Relaxed structures from a DFT study of C at the coincidence interface of Ir(111) with two sheets of graphene

They can include metastable forms and reference structures, such as a clean host or a free molecule. Learned potentials proposed many of the starting structures, and made any amorphous part.

A periodic cell (C64Ir78), relaxed in r2SCAN+rVV10 with the first 45 atoms held:
142
Lattice="9.4881 2.3477 0 -6.7772 7.0431 0 0 0 21.2201" pbc="T T T"
C 3.05 2.923 15.639
C 5.421 3.511 15.639
C 4.066 3.901 15.63
C 3.727 5.27 15.639
C 1.017 0.967 15.684
C 3.389 1.554 15.655
C 5.76 2.142 15.655
C 0.678 2.336 15.676
C -0.678 2.728 15.681
C 8.132 2.728 15.684
C 1.695 3.314 15.655
C -1.017 4.097 15.677
C 7.792 4.097 15.676
C -2.373 4.488 15.678
C 6.437 4.489 15.655
C 1.356 4.683 15.658
C 0 5.075 15.678
C 2.372 5.661 15.655
C -2.712 5.858 15.677
C 6.098 5.858 15.658
C -4.067 6.249 15.681
C 4.743 6.248 15.655
C -0.339 6.445 15.677
C -1.695 6.837 15.678
C 2.033 7.031 15.676
C 0.677 7.423 15.681
C -4.405 7.619 15.676
C 4.404 7.618 15.676
C 3.049 8.009 15.684
C -2.033 8.207 15.658
C 0.338 8.793 15.676
C 2.71 9.379 15.696
Ir -1.356 2.334 19.129
Ir 1.353 2.339 19.13
Ir 4.063 2.337 19.133
Ir 6.775 2.333 19.13
Ir -2.71 4.682 19.129
Ir 0 4.686 19.129
Ir 2.712 4.686 19.133
Ir 5.422 4.681 19.133
Ir -4.069 7.033 19.129
Ir -1.358 7.031 19.129
Ir 1.357 7.033 19.129
Ir 4.069 7.032 19.13
Ir 2.71 9.379 19.128
Ir -0.001 1.555 0.081
Ir 2.709 1.555 0.081
Ir 5.421 1.555 0.08
Ir -1.356 3.903 0.079
Ir 1.354 3.903 0.08
Ir 4.065 3.903 0.081
Ir 6.777 3.902 0.081
Ir -5.423 6.251 0.081
Ir -2.712 6.25 0.079
Ir -0.001 6.251 0.08
Ir 2.71 6.252 0.081
Ir 5.421 6.251 0.08
Ir 1.355 8.598 0.081
Ir 1.355 0.772 2.282
Ir -2.711 3.12 2.281
Ir 0 3.12 2.281
Ir 2.711 3.12 2.281
Ir 5.422 3.12 2.281
Ir 8.133 3.12 2.282
Ir -4.067 5.468 2.281
Ir -1.356 5.468 2.281
Ir 1.355 5.468 2.281
Ir 4.066 5.468 2.281
Ir -2.711 7.815 2.281
Ir 0 7.816 2.282
Ir 2.711 7.816 2.282
Ir -1.356 2.336 4.508
Ir 1.355 2.336 4.507
Ir 4.066 2.336 4.507
Ir 6.777 2.336 4.508
Ir -2.711 4.684 4.508
Ir 0 4.684 4.508
Ir 2.711 4.684 4.507
Ir 5.422 4.684 4.507
Ir -4.066 7.031 4.508
Ir -1.355 7.031 4.508
Ir 1.355 7.032 4.508
Ir 4.066 7.031 4.508
Ir 2.711 9.379 4.508
Ir 0.001 1.554 6.708
Ir 2.712 1.554 6.708
Ir 5.422 1.554 6.709
Ir -1.355 3.901 6.709
Ir 1.357 3.901 6.709
Ir 4.067 3.901 6.708
Ir 6.777 3.902 6.708
Ir -5.421 6.248 6.708
Ir -2.71 6.249 6.71
Ir 0 6.249 6.71
Ir 2.711 6.248 6.708
Ir 5.422 6.248 6.709
Ir 1.355 8.597 6.708
Ir 1.356 0.77 8.876
Ir -2.71 3.121 8.88
Ir 0.003 3.119 8.879
Ir 2.712 3.118 8.88
Ir 5.423 3.122 8.881
Ir 8.135 3.123 8.876
Ir -4.069 5.465 8.879
Ir -1.355 5.467 8.881
Ir 1.354 5.468 8.88
Ir 4.064 5.467 8.88
Ir -2.711 7.813 8.88
Ir -0.002 7.819 8.879
Ir 2.708 7.816 8.876
C 2.049 1.915 12.345
C 4.422 2.502 12.32
C 3.066 2.894 12.32
C -2.016 3.089 12.332
C 6.795 3.088 12.342
C 5.439 3.48 12.318
C 0.355 3.676 12.333
C -1 4.067 12.331
C 2.728 4.264 12.32
C 1.372 4.654 12.326
C -3.711 4.851 12.334
C 5.1 4.85 12.319
C 3.744 5.242 12.319
C -1.338 5.437 12.321
C -2.695 5.829 12.332
C 6.116 5.829 12.325
C 1.034 6.025 12.332
C -0.321 6.415 12.331
C 3.406 6.612 12.344
C -3.034 7.198 12.334
C -0.66 7.785 12.332
C -2.017 8.176 12.326
C -0.322 1.328 12.368
C 0.694 2.306 12.352
C 7.811 4.066 12.351
C -5.405 6.612 12.369
C 2.051 7.003 12.351
C -4.39 7.59 12.353
C 4.422 7.59 12.353
C 1.712 8.372 12.367
C 0.357 8.763 12.35
C 2.728 9.35 12.377

A slab (C65Ir78), relaxed in r2SCAN+rVV10 with the first 45 atoms held:
143
Lattice="9.4881 2.3477 0 -6.7772 7.0431 0 0 0 30.78" pbc="T T F"
C 3.389 1.554 9.831
C 5.76 2.142 9.831
C 3.05 2.923 9.815
C 1.695 3.314 9.831
C 5.421 3.511 9.815
C 4.066 3.901 9.806
C 6.437 4.489 9.831
C 1.356 4.683 9.834
C 3.727 5.27 9.815
C 2.372 5.661 9.831
C 6.098 5.858 9.834
C 4.743 6.248 9.831
C -2.033 8.207 9.834
C 1.017 0.967 9.86
C 0.678 2.336 9.852
C -0.678 2.728 9.856
C 8.132 2.728 9.86
C -1.017 4.097 9.853
C 7.792 4.097 9.852
C -2.373 4.488 9.854
C 0 5.075 9.854
C -2.712 5.858 9.853
C -4.067 6.249 9.856
C -0.339 6.445 9.853
C -1.695 6.837 9.854
C 2.033 7.031 9.852
C 0.677 7.423 9.856
C -4.405 7.619 9.852
C 4.404 7.618 9.852
C 3.049 8.009 9.86
C 0.338 8.793 9.852
C 2.71 9.379 9.871
Ir -1.356 2.334 13.305
Ir 1.353 2.339 13.306
Ir 4.063 2.337 13.309
Ir 6.775 2.333 13.306
Ir -2.71 4.682 13.305
Ir 0 4.686 13.305
Ir 2.712 4.686 13.309
Ir 5.422 4.681 13.309
Ir -4.069 7.033 13.305
Ir -1.358 7.031 13.305
Ir 1.357 7.033 13.305
Ir 4.069 7.032 13.306
Ir 2.71 9.379 13.304
C -0.356 1.311 6.484
C 2.016 1.898 6.481
C 0.661 2.289 6.483
C 4.388 2.485 6.477
C 3.033 2.876 6.477
C -2.05 3.071 6.482
C 6.76 3.072 6.48
C 5.405 3.463 6.477
C 0.322 3.658 6.482
C -1.034 4.05 6.483
C 7.777 4.05 6.482
C 2.694 4.245 6.477
C 1.339 4.636 6.48
C -3.744 4.832 6.482
C 5.066 4.832 6.476
C 3.711 5.223 6.477
C -1.373 5.419 6.483
C -2.728 5.81 6.483
C 6.083 5.81 6.48
C 1 6.006 6.482
C -0.356 6.397 6.483
C -5.439 6.593 6.484
C 3.372 6.593 6.48
C 2.016 6.984 6.482
C -3.067 7.18 6.482
C -4.422 7.571 6.483
C 4.388 7.571 6.482
C -0.695 7.767 6.482
C -2.05 8.158 6.48
C 1.677 8.354 6.484
C 0.322 8.745 6.482
C 2.694 9.332 6.485
Ir 0.001 1.554 15.473
Ir 2.71 1.555 15.474
Ir 5.421 1.555 15.476
Ir -1.355 3.901 15.473
Ir 1.357 3.904 15.478
Ir 4.066 3.904 15.48
Ir 6.777 3.902 15.478
Ir -5.421 6.248 15.479
Ir -2.711 6.248 15.475
Ir 5.422 6.249 15.479
Ir 0.002 6.251 15.475
Ir 2.714 6.251 15.479
Ir 1.357 8.598 15.474
Ir 1.354 0.773 17.677
Ir -2.706 3.119 17.677
Ir 0 3.119 17.675
Ir 2.707 3.116 17.678
Ir 5.421 3.118 17.679
Ir 8.134 3.121 17.676
Ir -4.065 5.468 17.679
Ir -1.355 5.467 17.675
Ir 1.354 5.469 17.678
Ir 4.066 5.468 17.684
Ir -2.712 7.815 17.676
Ir 0 7.816 17.676
Ir 2.709 7.821 17.678
Ir -1.36 2.339 19.902
Ir 1.362 2.34 19.902
Ir 4.073 2.337 19.901
Ir 6.779 2.335 19.901
Ir -2.713 4.689 19.901
Ir 0 4.685 19.901
Ir 2.713 4.688 19.906
Ir 5.42 4.684 19.906
Ir -4.064 7.033 19.901
Ir -1.354 7.031 19.906
Ir 1.355 7.026 19.901
Ir 4.07 7.03 19.907
Ir 2.713 9.373 19.902
Ir 0.002 1.554 22.075
Ir 2.7 1.558 22.11
Ir 5.43 1.555 22.103
Ir -1.352 3.89 22.11
Ir 1.349 3.886 22.113
Ir 4.071 3.899 22.101
Ir 6.797 3.904 22.113
Ir -0.001 6.244 22.104
Ir 2.708 6.249 22.101
Ir -5.43 6.265 22.114
Ir -2.713 6.255 22.103
Ir 5.425 6.254 22.101
Ir 1.366 8.606 22.11
Ir 1.434 0.738 24.344
Ir -2.759 3.144 24.262
Ir 5.417 3.115 24.28
Ir 8.066 3.071 24.343
Ir -0.005 3.204 24.343
Ir 2.757 3.152 24.263
Ir -4.058 5.465 24.28
Ir -1.363 5.476 24.279
Ir 1.356 5.476 24.28
Ir 4.067 5.468 24.27
Ir -2.696 7.821 24.279
Ir 0.001 7.802 24.279
Ir 2.717 7.761 24.263
C 0.002 1.554 25.348

A slab (C65Ir78), relaxed in r2SCAN+rVV10 with the first 45 atoms held:
143
Lattice="9.4881 2.3477 0 -6.7772 7.0431 0 0 0 30.78" pbc="T T F"
C 3.389 1.554 9.831
C 5.76 2.142 9.831
C 3.05 2.923 9.815
C 1.695 3.314 9.831
C 5.421 3.511 9.815
C 4.066 3.901 9.806
C 6.437 4.489 9.831
C 1.356 4.683 9.834
C 3.727 5.27 9.815
C 2.372 5.661 9.831
C 6.098 5.858 9.834
C 4.743 6.248 9.831
C -2.033 8.207 9.834
C 1.017 0.967 9.86
C 0.678 2.336 9.852
C -0.678 2.728 9.856
C 8.132 2.728 9.86
C -1.017 4.097 9.853
C 7.792 4.097 9.852
C -2.373 4.488 9.854
C 0 5.075 9.854
C -2.712 5.858 9.853
C -4.067 6.249 9.856
C -0.339 6.445 9.853
C -1.695 6.837 9.854
C 2.033 7.031 9.852
C 0.677 7.423 9.856
C -4.405 7.619 9.852
C 4.404 7.618 9.852
C 3.049 8.009 9.86
C 0.338 8.793 9.852
C 2.71 9.379 9.871
Ir -1.356 2.334 13.305
Ir 1.353 2.339 13.306
Ir 4.063 2.337 13.309
Ir 6.775 2.333 13.306
Ir -2.71 4.682 13.305
Ir 0 4.686 13.305
Ir 2.712 4.686 13.309
Ir 5.422 4.681 13.309
Ir -4.069 7.033 13.305
Ir -1.358 7.031 13.305
Ir 1.357 7.033 13.305
Ir 4.069 7.032 13.306
Ir 2.71 9.379 13.304
C -0.308 1.367 6.484
C -1.664 1.758 6.482
C 2.064 1.954 6.48
C 0.708 2.345 6.482
C 4.436 2.541 6.476
C 3.08 2.932 6.476
C -2.003 3.128 6.481
C 6.808 3.128 6.48
C -3.358 3.519 6.48
C 5.452 3.519 6.476
C 0.369 3.715 6.481
C -0.986 4.106 6.483
C 2.741 4.302 6.476
C 1.386 4.693 6.479
C -3.697 4.889 6.481
C 5.113 4.889 6.476
C -5.052 5.28 6.482
C 3.758 5.28 6.476
C -1.325 5.476 6.483
C -2.68 5.867 6.483
C 1.047 6.063 6.481
C -0.308 6.454 6.483
C -5.391 6.65 6.484
C 3.419 6.65 6.48
C -6.747 7.041 6.484
C 2.064 7.041 6.482
C -3.019 7.237 6.481
C -4.375 7.628 6.482
C -0.647 7.823 6.481
C -2.003 8.215 6.479
C 1.725 8.41 6.484
C 0.369 8.802 6.482
Ir 0.002 1.554 15.475
Ir 2.713 1.553 15.482
Ir 5.422 1.553 15.476
Ir -1.356 3.902 15.475
Ir 1.355 3.901 15.475
Ir 4.068 3.902 15.475
Ir 6.778 3.902 15.475
Ir -2.711 6.25 15.476
Ir -0.002 6.249 15.48
Ir -5.42 6.251 15.476
Ir 2.711 6.252 15.475
Ir 5.423 6.253 15.48
Ir 1.355 8.597 15.475
Ir 1.353 0.777 17.681
Ir -2.715 3.116 17.68
Ir 0 3.12 17.673
Ir 2.71 3.123 17.678
Ir 5.422 3.121 17.673
Ir 8.132 3.12 17.677
Ir -4.073 5.469 17.68
Ir -1.353 5.462 17.68
Ir 1.358 5.466 17.677
Ir 4.064 5.467 17.677
Ir -2.708 7.821 17.681
Ir 0.005 7.814 17.68
Ir 2.71 7.815 17.674
Ir -1.354 2.337 19.903
Ir 1.357 2.335 19.909
Ir 4.064 2.338 19.909
Ir 6.777 2.337 19.903
Ir -2.698 4.689 19.887
Ir 0.003 4.687 19.909
Ir 2.712 4.684 19.905
Ir 5.424 4.685 19.908
Ir -4.067 7.019 19.888
Ir -1.364 7.04 19.888
Ir 1.355 7.033 19.909
Ir 4.068 7.029 19.909
Ir 2.712 9.379 19.903
Ir 0.008 1.555 22.102
Ir 2.716 1.56 22.104
Ir 5.417 1.556 22.103
Ir -1.35 3.907 22.103
Ir 1.366 3.907 22.108
Ir 4.059 3.909 22.109
Ir 6.774 3.909 22.103
Ir -5.42 6.244 22.103
Ir -2.71 6.25 22.095
Ir 0.003 6.245 22.104
Ir 2.711 6.239 22.108
Ir 5.417 6.251 22.104
Ir 1.353 8.591 22.102
Ir 1.366 0.773 24.269
Ir -2.715 3.127 24.27
Ir -0.046 3.087 24.266
Ir 5.476 3.095 24.267
Ir 8.134 3.12 24.273
Ir -4.068 5.469 24.267
Ir -1.354 5.466 24.267
Ir -2.708 7.817 24.268
Ir -0.002 7.807 24.269
Ir 2.708 7.874 24.267
Ir 2.722 3.028 24.398
Ir 1.273 5.505 24.396
Ir 4.142 5.523 24.397
C 2.713 4.686 25.376

A slab (C65Ir78), relaxed in r2SCAN+rVV10 with the first 45 atoms held:
143
Lattice="9.4881 2.3477 0 -6.7772 7.0431 0 0 0 30.78" pbc="T T F"
C 3.389 1.554 9.831
C 5.76 2.142 9.831
C 3.05 2.923 9.815
C 1.695 3.314 9.831
C 5.421 3.511 9.815
C 4.066 3.901 9.806
C 6.437 4.489 9.831
C 1.356 4.683 9.834
C 3.727 5.27 9.815
C 2.372 5.661 9.831
C 6.098 5.858 9.834
C 4.743 6.248 9.831
C -2.033 8.207 9.834
C 1.017 0.967 9.86
C 0.678 2.336 9.852
C -0.678 2.728 9.856
C 8.132 2.728 9.86
C -1.017 4.097 9.853
C 7.792 4.097 9.852
C -2.373 4.488 9.854
C 0 5.075 9.854
C -2.712 5.858 9.853
C -4.067 6.249 9.856
C -0.339 6.445 9.853
C -1.695 6.837 9.854
C 2.033 7.031 9.852
C 0.677 7.423 9.856
C -4.405 7.619 9.852
C 4.404 7.618 9.852
C 3.049 8.009 9.86
C 0.338 8.793 9.852
C 2.71 9.379 9.871
Ir -1.356 2.334 13.305
Ir 1.353 2.339 13.306
Ir 4.063 2.337 13.309
Ir 6.775 2.333 13.306
Ir -2.71 4.682 13.305
Ir 0 4.686 13.305
Ir 2.712 4.686 13.309
Ir 5.422 4.681 13.309
Ir -4.069 7.033 13.305
Ir -1.358 7.031 13.305
Ir 1.357 7.033 13.305
Ir 4.069 7.032 13.306
Ir 2.71 9.379 13.304
C -0.229 1.322 5.53
C -1.517 1.694 6.362
C 2.154 1.896 6.381
C 0.738 2.252 6.36
C 4.517 2.489 6.404
C 3.151 2.877 6.392
C -1.917 3.099 6.384
C 6.884 3.067 6.383
C -3.265 3.472 6.396
C 5.545 3.469 6.393
C 0.436 3.681 6.383
C -0.91 4.075 6.398
C 2.819 4.255 6.392
C 1.454 4.64 6.395
C -3.612 4.849 6.408
C 5.196 4.843 6.393
C -4.975 5.249 6.396
C 3.837 5.235 6.395
C -1.247 5.436 6.42
C -2.601 5.822 6.42
C 1.12 6.02 6.408
C -0.228 6.409 6.421
C -5.296 6.61 6.384
C 3.498 6.608 6.395
C 2.138 7.009 6.397
C -6.684 7.064 6.362
C -2.934 7.19 6.418
C -4.281 7.579 6.396
C -0.572 7.775 6.419
C -1.923 8.171 6.418
C 1.788 8.363 6.385
C 0.439 8.747 6.398
C -0.229 1.323 7.093
Ir 0 1.554 15.477
Ir 2.71 1.554 15.477
Ir 5.422 1.554 15.476
Ir -1.355 3.902 15.475
Ir 1.355 3.902 15.476
Ir 4.066 3.902 15.478
Ir 6.778 3.902 15.477
Ir -2.712 6.25 15.476
Ir -5.422 6.25 15.477
Ir 0 6.251 15.476
Ir 2.711 6.251 15.477
Ir 5.422 6.25 15.476
Ir 1.356 8.598 15.477
Ir 1.355 0.773 17.679
Ir -2.711 3.121 17.678
Ir -0.001 3.121 17.678
Ir 2.71 3.121 17.678
Ir 5.421 3.121 17.678
Ir 8.132 3.121 17.679
Ir -4.067 5.469 17.678
Ir -1.356 5.469 17.677
Ir 1.355 5.469 17.678
Ir 4.066 5.469 17.678
Ir -2.712 7.816 17.678
Ir 0 7.816 17.678
Ir 2.71 7.816 17.679
Ir -1.355 2.336 19.904
Ir 1.356 2.336 19.904
Ir 4.067 2.336 19.904
Ir 6.778 2.336 19.904
Ir -2.71 4.684 19.904
Ir 0.001 4.684 19.904
Ir 2.712 4.684 19.904
Ir 5.423 4.684 19.904
Ir -4.066 7.032 19.904
Ir -1.355 7.032 19.904
Ir 1.356 7.032 19.904
Ir 4.067 7.032 19.904
Ir 2.712 9.38 19.904
Ir 0 1.555 22.108
Ir 2.711 1.555 22.107
Ir 5.422 1.555 22.107
Ir -1.355 3.903 22.107
Ir 1.356 3.903 22.107
Ir 4.067 3.903 22.107
Ir 6.777 3.903 22.107
Ir -5.421 6.25 22.108
Ir -2.711 6.25 22.107
Ir 0 6.25 22.107
Ir 2.711 6.25 22.107
Ir 5.422 6.25 22.107
Ir 1.356 8.598 22.108
Ir 1.357 0.774 24.275
Ir -2.71 3.121 24.275
Ir 0.001 3.121 24.275
Ir 2.712 3.121 24.275
Ir 5.423 3.121 24.275
Ir 8.134 3.121 24.275
Ir -4.065 5.469 24.275
Ir -1.354 5.469 24.275
Ir 1.357 5.469 24.275
Ir 4.068 5.469 24.275
Ir -2.71 7.817 24.275
Ir 0.001 7.817 24.275
Ir 2.712 7.817 24.275

A slab (C65Ir78), relaxed in r2SCAN+rVV10 with the first 45 atoms held:
143
Lattice="9.4881 2.3477 0 -6.7772 7.0431 0 0 0 30.78" pbc="T T F"
C 3.389 1.554 9.831
C 5.76 2.142 9.831
C 3.05 2.923 9.815
C 1.695 3.314 9.831
C 5.421 3.511 9.815
C 4.066 3.901 9.806
C 6.437 4.489 9.831
C 1.356 4.683 9.834
C 3.727 5.27 9.815
C 2.372 5.661 9.831
C 6.098 5.858 9.834
C 4.743 6.248 9.831
C -2.033 8.207 9.834
C 1.017 0.967 9.86
C 0.678 2.336 9.852
C -0.678 2.728 9.856
C 8.132 2.728 9.86
C -1.017 4.097 9.853
C 7.792 4.097 9.852
C -2.373 4.488 9.854
C 0 5.075 9.854
C -2.712 5.858 9.853
C -4.067 6.249 9.856
C -0.339 6.445 9.853
C -1.695 6.837 9.854
C 2.033 7.031 9.852
C 0.677 7.423 9.856
C -4.405 7.619 9.852
C 4.404 7.618 9.852
C 3.049 8.009 9.86
C 0.338 8.793 9.852
C 2.71 9.379 9.871
Ir -1.356 2.334 13.305
Ir 1.353 2.339 13.306
Ir 4.063 2.337 13.309
Ir 6.775 2.333 13.306
Ir -2.71 4.682 13.305
Ir 0 4.686 13.305
Ir 2.712 4.686 13.309
Ir 5.422 4.681 13.309
Ir -4.069 7.033 13.305
Ir -1.358 7.031 13.305
Ir 1.357 7.033 13.305
Ir 4.069 7.032 13.306
Ir 2.71 9.379 13.304
C 4.553 1.921 4.782
C 4.737 1.178 6.082
C 4.368 2.67 6.079
C 2.351 0.643 6.413
C 7.097 1.817 6.413
C 2.007 2.032 6.411
C 2.993 3.016 6.376
C 6.754 3.206 6.41
C 5.422 3.617 6.376
C -3.095 7.276 6.382
C -0.667 7.877 6.382
C -0.023 0.067 6.508
C -0.361 1.435 6.507
C -1.717 1.831 6.503
C 0.654 2.417 6.503
C -2.056 3.198 6.539
C 0.316 3.785 6.539
C -1.041 4.181 6.543
C 2.68 4.371 6.498
C 5.067 4.962 6.497
C -5.105 5.347 6.539
C 3.704 5.353 6.503
C -1.377 5.54 6.511
C -2.74 5.931 6.505
C -0.353 6.522 6.505
C -5.444 6.715 6.504
C 3.368 6.712 6.539
C 2.011 7.108 6.539
C 1.673 8.476 6.504
C -3.407 3.589 6.557
C 1.329 4.761 6.558
C -3.754 4.955 6.559
C 0.999 6.131 6.559
Ir 0 1.554 15.477
Ir 2.71 1.554 15.477
Ir 5.422 1.554 15.476
Ir -1.355 3.902 15.476
Ir 1.355 3.903 15.476
Ir 4.066 3.902 15.478
Ir 6.778 3.902 15.477
Ir -2.711 6.25 15.475
Ir -5.422 6.25 15.477
Ir 0 6.251 15.475
Ir 2.711 6.251 15.477
Ir 5.422 6.25 15.476
Ir 1.356 8.598 15.477
Ir 1.355 0.773 17.679
Ir -2.711 3.121 17.678
Ir -0.001 3.121 17.678
Ir 2.71 3.121 17.678
Ir 5.422 3.121 17.678
Ir 8.132 3.121 17.679
Ir -4.067 5.469 17.678
Ir -1.356 5.469 17.677
Ir 1.355 5.469 17.678
Ir 4.066 5.469 17.678
Ir -2.711 7.816 17.678
Ir 0 7.816 17.678
Ir 2.711 7.816 17.679
Ir -1.354 2.337 19.904
Ir 1.357 2.337 19.904
Ir 4.067 2.337 19.904
Ir 6.779 2.336 19.904
Ir -2.71 4.684 19.904
Ir 0.001 4.684 19.904
Ir 2.712 4.684 19.904
Ir 5.423 4.684 19.904
Ir -4.065 7.032 19.904
Ir -1.354 7.032 19.904
Ir 1.357 7.032 19.904
Ir 4.068 7.032 19.904
Ir 2.712 9.38 19.904
Ir 0.001 1.555 22.108
Ir 2.712 1.555 22.107
Ir 5.423 1.555 22.107
Ir -1.355 3.903 22.107
Ir 1.356 3.903 22.107
Ir 4.067 3.903 22.107
Ir 6.778 3.903 22.107
Ir -5.421 6.25 22.108
Ir -2.71 6.25 22.107
Ir 0.001 6.25 22.107
Ir 2.712 6.25 22.107
Ir 5.423 6.251 22.107
Ir 1.356 8.598 22.108
Ir 1.357 0.774 24.275
Ir -2.709 3.121 24.275
Ir 0.002 3.122 24.275
Ir 2.712 3.122 24.275
Ir 5.423 3.122 24.275
Ir 8.134 3.122 24.275
Ir -4.065 5.469 24.275
Ir -1.354 5.469 24.275
Ir 1.357 5.469 24.275
Ir 4.068 5.469 24.275
Ir -2.709 7.817 24.275
Ir 0.001 7.817 24.275
Ir 2.713 7.817 24.275

A slab (C65Ir78), relaxed in r2SCAN+rVV10 with the first 45 atoms held:
143
Lattice="9.4881 2.3477 0 -6.7772 7.0431 0 0 0 30.78" pbc="T T F"
C 3.389 1.554 9.831
C 5.76 2.142 9.831
C 3.05 2.923 9.815
C 1.695 3.314 9.831
C 5.421 3.511 9.815
C 4.066 3.901 9.806
C 6.437 4.489 9.831
C 1.356 4.683 9.834
C 3.727 5.27 9.815
C 2.372 5.661 9.831
C 6.098 5.858 9.834
C 4.743 6.248 9.831
C -2.033 8.207 9.834
C 1.017 0.967 9.86
C 0.678 2.336 9.852
C -0.678 2.728 9.856
C 8.132 2.728 9.86
C -1.017 4.097 9.853
C 7.792 4.097 9.852
C -2.373 4.488 9.854
C 0 5.075 9.854
C -2.712 5.858 9.853
C -4.067 6.249 9.856
C -0.339 6.445 9.853
C -1.695 6.837 9.854
C 2.033 7.031 9.852
C 0.677 7.423 9.856
C -4.405 7.619 9.852
C 4.404 7.618 9.852
C 3.049 8.009 9.86
C 0.338 8.793 9.852
C 2.71 9.379 9.871
Ir -1.356 2.334 13.305
Ir 1.353 2.339 13.306
Ir 4.063 2.337 13.309
Ir 6.775 2.333 13.306
Ir -2.71 4.682 13.305
Ir 0 4.686 13.305
Ir 2.712 4.686 13.309
Ir 5.422 4.681 13.309
Ir -4.069 7.033 13.305
Ir -1.358 7.031 13.305
Ir 1.357 7.033 13.305
Ir 4.069 7.032 13.306
Ir 2.71 9.379 13.304
C 4.745 1.19 5.537
C -0.001 0.024 6.435
C 2.362 0.618 6.41
C -0.338 1.386 6.444
C -1.689 1.782 6.442
C 7.121 1.795 6.409
C 2.02 1.978 6.421
C 0.673 2.367 6.443
C 4.423 2.493 6.386
C 3.034 2.947 6.406
C -2.033 3.148 6.442
C 6.789 3.158 6.42
C -3.381 3.537 6.431
C 5.44 3.542 6.405
C 0.34 3.735 6.442
C -1.014 4.12 6.442
C 2.714 4.308 6.418
C 1.351 4.708 6.431
C -3.716 4.917 6.421
C 5.089 4.895 6.417
C -5.08 5.302 6.423
C 3.729 5.297 6.419
C -1.351 5.481 6.422
C -2.697 5.875 6.41
C 1.004 6.085 6.421
C -0.344 6.457 6.409
C -5.412 6.68 6.423
C 3.389 6.669 6.425
C 2.031 7.061 6.423
C -2.998 7.305 6.388
C -0.744 7.863 6.388
C 1.682 8.435 6.423
C 4.745 1.192 7.102
Ir 0 1.554 15.477
Ir 2.71 1.554 15.477
Ir 5.422 1.554 15.477
Ir -1.355 3.902 15.476
Ir 1.355 3.902 15.477
Ir 4.067 3.902 15.478
Ir 6.778 3.902 15.477
Ir -2.711 6.25 15.476
Ir -5.422 6.25 15.477
Ir 0 6.251 15.476
Ir 2.711 6.251 15.477
Ir 5.422 6.25 15.477
Ir 1.356 8.598 15.477
Ir 1.355 0.773 17.679
Ir -2.711 3.121 17.678
Ir 0 3.121 17.678
Ir 2.71 3.121 17.678
Ir 5.422 3.121 17.678
Ir 8.133 3.121 17.679
Ir -4.067 5.469 17.678
Ir -1.356 5.469 17.677
Ir 1.355 5.469 17.678
Ir 4.066 5.469 17.678
Ir -2.711 7.816 17.678
Ir 0 7.816 17.678
Ir 2.711 7.816 17.679
Ir -1.354 2.336 19.904
Ir 1.357 2.337 19.904
Ir 4.067 2.336 19.904
Ir 6.778 2.336 19.904
Ir -2.71 4.684 19.904
Ir 0.001 4.684 19.904
Ir 2.712 4.684 19.904
Ir 5.423 4.684 19.904
Ir -4.065 7.032 19.904
Ir -1.354 7.032 19.904
Ir 1.357 7.032 19.904
Ir 4.068 7.032 19.904
Ir 2.712 9.38 19.905
Ir 0.001 1.555 22.108
Ir 2.712 1.555 22.108
Ir 5.422 1.555 22.107
Ir -1.355 3.903 22.107
Ir 1.356 3.903 22.107
Ir 4.067 3.903 22.107
Ir 6.778 3.903 22.108
Ir -5.421 6.25 22.108
Ir -2.71 6.25 22.107
Ir 0.001 6.25 22.108
Ir 2.712 6.25 22.108
Ir 5.423 6.25 22.107
Ir 1.356 8.598 22.108
Ir 1.357 0.774 24.276
Ir -2.709 3.121 24.276
Ir 0.002 3.121 24.276
Ir 2.712 3.122 24.275
Ir 5.423 3.121 24.275
Ir 8.134 3.121 24.276
Ir -4.065 5.469 24.276
Ir -1.354 5.469 24.276
Ir 1.357 5.469 24.276
Ir 4.068 5.469 24.275
Ir -2.709 7.817 24.275
Ir 0.002 7.817 24.276
Ir 2.712 7.817 24.276
